Relaxed structures from a DFT study of CH3CH(C)NC(CH3)N adsorbed on Co(0001)

They can include metastable forms and reference structures, such as a clean host or a free molecule. Learned potentials proposed many of the starting structures, and made any amorphous part.

A slab (C5Co64H7N2, net moment 101.7 μB), relaxed in rev-vdW-DF2 with the first 32 atoms held:
78
Lattice="9.913 0 0 -4.9565 8.5849 0 0 0 25" pbc="T T F"
Co 0 1.431 6
Co 2.478 1.431 6
Co 4.957 1.431 6
Co 7.435 1.431 6
Co -1.239 3.577 6
Co 1.239 3.577 6
Co 3.717 3.577 6
Co 6.196 3.577 6
Co -2.478 5.723 6
Co 0 5.723 6
Co 2.478 5.723 6
Co 4.957 5.723 6
Co -3.717 7.87 6
Co -1.239 7.87 6
Co 1.239 7.87 6
Co 3.717 7.87 6
Co 1.239 0.715 8.001
Co 3.717 0.715 8.001
Co 6.196 0.715 8.001
Co 8.674 0.715 8.001
Co 0 2.862 8.001
Co 2.478 2.862 8.001
Co 4.957 2.862 8.001
Co 7.435 2.862 8.001
Co -1.239 5.008 8.001
Co 1.239 5.008 8.001
Co 3.717 5.008 8.001
Co 6.196 5.008 8.001
Co -2.478 7.154 8.001
Co 0 7.154 8.001
Co 2.478 7.154 8.001
Co 4.957 7.154 8.001
Co 0.006 1.427 10.041
Co 2.483 1.427 10.039
Co 4.96 1.422 10.038
Co 7.433 1.421 10.042
Co -1.229 3.574 10.031
Co 1.236 3.567 10.03
Co 3.721 3.575 10.034
Co 6.202 3.574 10.03
Co -2.473 5.729 10.028
Co 0.006 5.725 10.037
Co 2.477 5.731 10.042
Co 4.961 5.72 10.035
Co -3.712 7.868 10.042
Co -1.226 7.86 10.046
Co 1.249 7.864 10.029
Co 3.723 7.87 10.046
Co 1.246 0.713 11.982
Co 3.693 0.723 11.974
Co 8.701 0.731 11.975
Co 6.194 0.76 12.04
Co 0 2.847 11.981
Co 2.485 2.868 11.975
Co 4.964 2.861 11.968
Co 7.44 2.864 11.967
Co -1.268 4.985 12.022
Co 1.267 4.962 12.017
Co 3.716 5.009 11.971
Co 6.206 5.004 11.972
Co 2.534 7.141 12.041
Co 4.964 7.143 11.979
Co -2.483 7.16 11.976
Co 0.004 7.148 12.094
C -0.021 5.66 13.211
N 1.258 7.917 13.222
C 1.383 7.746 14.611
C 0.051 5.718 14.713
H 8.167 0.254 14.903
H -0.148 3.567 14.986
H 1.537 4.16 15.024
H -0.986 5.913 15.061
H 6.693 1.201 15.176
C 7.149 0.209 15.324
C 0.504 4.384 15.329
N 0.859 6.785 15.283
H 0.462 4.453 16.424
H 2.242 8.56 16.393

A slab (C5Co64H7N2, net moment 101.9 μB), relaxed in rev-vdW-DF2 with the first 32 atoms held:
78
Lattice="9.913 0 0 -4.9565 8.5849 0 0 0 25" pbc="T T F"
Co 0 1.431 6
Co 2.478 1.431 6
Co 4.957 1.431 6
Co 7.435 1.431 6
Co -1.239 3.577 6
Co 1.239 3.577 6
Co 3.717 3.577 6
Co 6.196 3.577 6
Co -2.478 5.723 6
Co 0 5.723 6
Co 2.478 5.723 6
Co 4.957 5.723 6
Co -3.717 7.87 6
Co -1.239 7.87 6
Co 1.239 7.87 6
Co 3.717 7.87 6
Co 1.239 0.715 8.001
Co 3.717 0.715 8.001
Co 6.196 0.715 8.001
Co 8.674 0.715 8.001
Co 0 2.862 8.001
Co 2.478 2.862 8.001
Co 4.957 2.862 8.001
Co 7.435 2.862 8.001
Co -1.239 5.008 8.001
Co 1.239 5.008 8.001
Co 3.717 5.008 8.001
Co 6.196 5.008 8.001
Co -2.478 7.154 8.001
Co 0 7.154 8.001
Co 2.478 7.154 8.001
Co 4.957 7.154 8.001
Co 0.003 1.427 10.025
Co 2.48 1.429 10.04
Co 4.973 1.434 9.991
Co -1.234 3.576 10.04
Co 1.24 3.578 10.032
Co 3.727 3.567 10.041
Co -2.475 5.721 10.028
Co 0.005 5.715 10.031
Co 2.484 5.719 10.036
Co 4.961 5.717 10.029
Co -3.71 7.868 10.05
Co -1.236 7.865 10.041
Co 1.243 7.874 10.038
Co 3.72 7.867 10.027
Co 7.435 1.429 10.051
Co 6.198 3.569 10.051
Co 3.705 0.705 12.04
Co 6.224 0.692 12.049
Co 8.682 0.707 11.97
Co 0.002 2.845 11.976
Co 2.44 2.893 11.967
Co 4.951 2.885 12.048
Co 7.466 2.874 11.98
Co -1.249 5.015 11.978
Co 1.244 5.007 11.975
Co 3.725 5.002 11.972
Co 6.197 5.01 11.973
Co 0.014 7.102 11.964
Co 4.949 7.145 11.971
Co 2.482 7.156 11.97
Co 1.247 0.702 12.062
Co -2.479 7.163 12.074
N 4.915 1.402 13.22
C 2.56 0.053 13.278
C 4.834 1.343 14.623
C 2.705 0.127 14.77
H 0.56 0.231 15.147
H 6.927 1.535 15.069
H 1.376 1.819 15.091
H 6.033 3.065 15.085
H -2.195 7.664 15.136
N 3.893 0.785 15.295
C 1.472 0.776 15.429
C 5.972 2 15.36
H 5.822 1.901 16.44
H 1.592 0.761 16.52

A slab (C5Co64H7N2, net moment 102.6 μB), relaxed in rev-vdW-DF2 with the first 32 atoms held:
78
Lattice="9.913 0 0 -4.9565 8.5849 0 0 0 25" pbc="T T F"
Co 0 1.431 6
Co 2.478 1.431 6
Co 4.957 1.431 6
Co 7.435 1.431 6
Co -1.239 3.577 6
Co 1.239 3.577 6
Co 3.717 3.577 6
Co 6.196 3.577 6
Co -2.478 5.723 6
Co 0 5.723 6
Co 2.478 5.723 6
Co 4.957 5.723 6
Co -3.717 7.87 6
Co -1.239 7.87 6
Co 1.239 7.87 6
Co 3.717 7.87 6
Co 1.239 0.715 8.001
Co 3.717 0.715 8.001
Co 6.196 0.715 8.001
Co 8.674 0.715 8.001
Co 0 2.862 8.001
Co 2.478 2.862 8.001
Co 4.957 2.862 8.001
Co 7.435 2.862 8.001
Co -1.239 5.008 8.001
Co 1.239 5.008 8.001
Co 3.717 5.008 8.001
Co 6.196 5.008 8.001
Co -2.478 7.154 8.001
Co 0 7.154 8.001
Co 2.478 7.154 8.001
Co 4.957 7.154 8.001
Co 0.004 1.428 10.019
Co 7.422 1.393 9.986
Co -1.225 3.597 10.019
Co 6.178 3.577 10.023
Co -2.467 5.716 10.044
Co 2.482 5.706 10.032
Co 4.948 5.711 10.017
Co -3.712 7.858 10.023
Co -1.237 7.878 10.039
Co 1.235 7.851 10.032
Co 3.72 7.851 10.021
Co 2.484 1.446 10.066
Co 4.963 1.444 10.067
Co 1.253 3.569 10.058
Co 3.717 3.558 10.094
Co 0 5.712 10.057
Co 8.669 0.663 11.935
Co 7.471 2.785 11.879
Co 1.242 0.677 11.958
Co 6.205 0.68 11.972
Co 3.732 0.752 11.993
Co -0.055 2.795 11.995
Co 3.742 5.031 11.976
Co -1.239 5.066 12.047
Co 1.249 5.059 12.024
Co 6.199 5.056 12.003
Co 2.481 7.141 11.966
Co 4.965 7.142 11.965
Co -2.471 7.169 11.97
Co -0.008 7.171 11.976
Co 2.493 2.849 12.161
Co 5.001 2.863 12.161
C 6.432 3.628 13.163
N 1.144 3.682 13.306
N -1.152 3.946 13.669
C 0.034 3.339 14.032
C 7.433 3.654 14.33
H 7.455 2.663 14.816
H -2.795 5.72 14.894
H -0.619 1.634 15.194
H 1.137 1.953 15.213
C 0.147 2.423 15.215
C 7.123 4.729 15.372
H 6.132 4.543 15.81
H 0.027 2.995 16.15
H -2.036 4.719 16.174

A slab (C5Co64H7N2, net moment 101.8 μB), relaxed in rev-vdW-DF2 with the first 32 atoms held:
78
Lattice="9.913 0 0 -4.9565 8.5849 0 0 0 25" pbc="T T F"
Co 0 1.431 6
Co 2.478 1.431 6
Co 4.957 1.431 6
Co 7.435 1.431 6
Co -1.239 3.577 6
Co 1.239 3.577 6
Co 3.717 3.577 6
Co 6.196 3.577 6
Co -2.478 5.723 6
Co 0 5.723 6
Co 2.478 5.723 6
Co 4.957 5.723 6
Co -3.717 7.87 6
Co -1.239 7.87 6
Co 1.239 7.87 6
Co 3.717 7.87 6
Co 1.239 0.715 8.001
Co 3.717 0.715 8.001
Co 6.196 0.715 8.001
Co 8.674 0.715 8.001
Co 0 2.862 8.001
Co 2.478 2.862 8.001
Co 4.957 2.862 8.001
Co 7.435 2.862 8.001
Co -1.239 5.008 8.001
Co 1.239 5.008 8.001
Co 3.717 5.008 8.001
Co 6.196 5.008 8.001
Co -2.478 7.154 8.001
Co 0 7.154 8.001
Co 2.478 7.154 8.001
Co 4.957 7.154 8.001
Co 0.006 1.436 10.042
Co 2.476 1.431 10.011
Co 4.968 1.432 10.033
Co 7.438 1.423 10.034
Co -1.237 3.575 10.041
Co 1.237 3.568 10.039
Co 3.719 3.566 10.032
Co 6.205 3.577 10.033
Co -2.474 5.715 10.033
Co 0.008 5.723 10.032
Co 2.482 5.714 10.028
Co 4.961 5.721 10.037
Co -3.708 7.873 10.034
Co -1.235 7.859 10.033
Co 3.727 7.87 10.029
Co 1.24 7.869 10.058
Co 1.229 0.7 12.043
Co 3.742 0.702 12.028
Co 8.684 0.709 11.972
Co 7.439 2.845 11.976
Co -0.012 2.868 11.985
Co 2.486 2.875 12.037
Co 4.982 2.903 11.965
Co -1.224 5.01 11.975
Co 1.248 5.001 11.968
Co 3.719 5 11.97
Co 6.198 5.006 11.975
Co -2.501 7.111 11.965
Co 2.507 7.136 11.965
Co 4.964 7.155 11.972
Co 6.201 0.714 12.072
Co 0.002 7.146 12.067
C 2.546 1.39 13.212
N 4.902 0.026 13.27
C 4.762 0.077 14.663
C 2.636 1.308 14.717
H 1.748 0.731 15.053
H 1.619 3.208 15.051
H 3.402 3.317 15.056
H 0.986 6.944 15.177
H 1.878 8.474 15.189
N 3.782 0.62 15.291
C 2.544 2.703 15.365
C 0.913 8.009 15.446
H 2.555 2.598 16.459
H 0.722 8.111 16.519

A slab (C5Co64H7N2, net moment 102.1 μB), relaxed in rev-vdW-DF2 with the first 32 atoms held:
78
Lattice="9.913 0 0 -4.9565 8.5849 0 0 0 25" pbc="T T F"
Co 0 1.431 6
Co 2.478 1.431 6
Co 4.957 1.431 6
Co 7.435 1.431 6
Co -1.239 3.577 6
Co 1.239 3.577 6
Co 3.717 3.577 6
Co 6.196 3.577 6
Co -2.478 5.723 6
Co 0 5.723 6
Co 2.478 5.723 6
Co 4.957 5.723 6
Co -3.717 7.87 6
Co -1.239 7.87 6
Co 1.239 7.87 6
Co 3.717 7.87 6
Co 1.239 0.715 8.001
Co 3.717 0.715 8.001
Co 6.196 0.715 8.001
Co 8.674 0.715 8.001
Co 0 2.862 8.001
Co 2.478 2.862 8.001
Co 4.957 2.862 8.001
Co 7.435 2.862 8.001
Co -1.239 5.008 8.001
Co 1.239 5.008 8.001
Co 3.717 5.008 8.001
Co 6.196 5.008 8.001
Co -2.478 7.154 8.001
Co 0 7.154 8.001
Co 2.478 7.154 8.001
Co 4.957 7.154 8.001
Co 0.002 1.433 10.035
Co 2.477 1.442 10.023
Co 4.977 1.426 10.048
Co -1.231 3.567 10.031
Co 3.718 3.562 10.028
Co 6.21 3.572 10.021
Co -2.47 5.727 10.025
Co 2.48 5.713 10.048
Co 4.965 5.722 10.02
Co -3.706 7.871 10.029
Co -1.224 7.867 10.015
Co 3.734 7.877 10.002
Co 7.425 1.417 10.053
Co 1.246 3.583 10.053
Co 0.016 5.708 10.059
Co 1.243 7.881 10.065
Co 1.234 0.716 11.973
Co 3.649 0.694 11.984
Co 8.683 0.707 11.964
Co 0.004 2.866 11.979
Co 2.47 2.866 11.991
Co 4.96 2.931 12.013
Co 7.448 2.863 11.965
Co -1.274 4.986 11.968
Co 3.757 4.987 11.963
Co 6.202 5.003 11.963
Co -0.036 7.118 11.997
Co 2.534 7.138 11.969
Co 4.967 7.147 11.956
Co -2.477 7.156 11.964
Co 1.245 4.99 12.121
Co 6.209 0.704 12.184
C 4.753 1.56 13.186
N 1.369 6.478 13.279
N 6.064 0.051 14.049
C 0.821 7.322 14.187
C 5.154 1.086 14.569
H 6.75 2.511 14.872
H 4.295 0.67 15.128
H 0.088 5.685 15.344
H -1.021 7.077 15.292
C 5.873 2.129 15.415
C 0.037 6.781 15.352
H 5.197 2.971 15.623
H 0.447 7.159 16.301
H 6.203 1.688 16.367
